Relaxed surfaces of HoB (Cmcm)

Miller indices refer to the conventional cell with roughly a = 3.5 Å, b = 12.8 Å, c = 3.2 Å. A slab's termination, or an adsorbate's site, needn't be the most stable one. Unless it was free, the lattice is the bulk crystal's, which may come from another functional.

A (010) slab (4 B and 4 Ho atoms), relaxed in r2SCAN+D4:
8
Lattice="3.1635 0 0 0 3.51 0 0 0 24.9035" pbc="T T F"
Ho 0.791 0 7.713
B 2.373 1.755 8.918
B 0.791 1.755 9.568
Ho 2.373 0 10.842
Ho 0.791 1.755 14.061
B 2.373 0 15.335
B 0.791 0 15.985
Ho 2.373 1.755 17.191
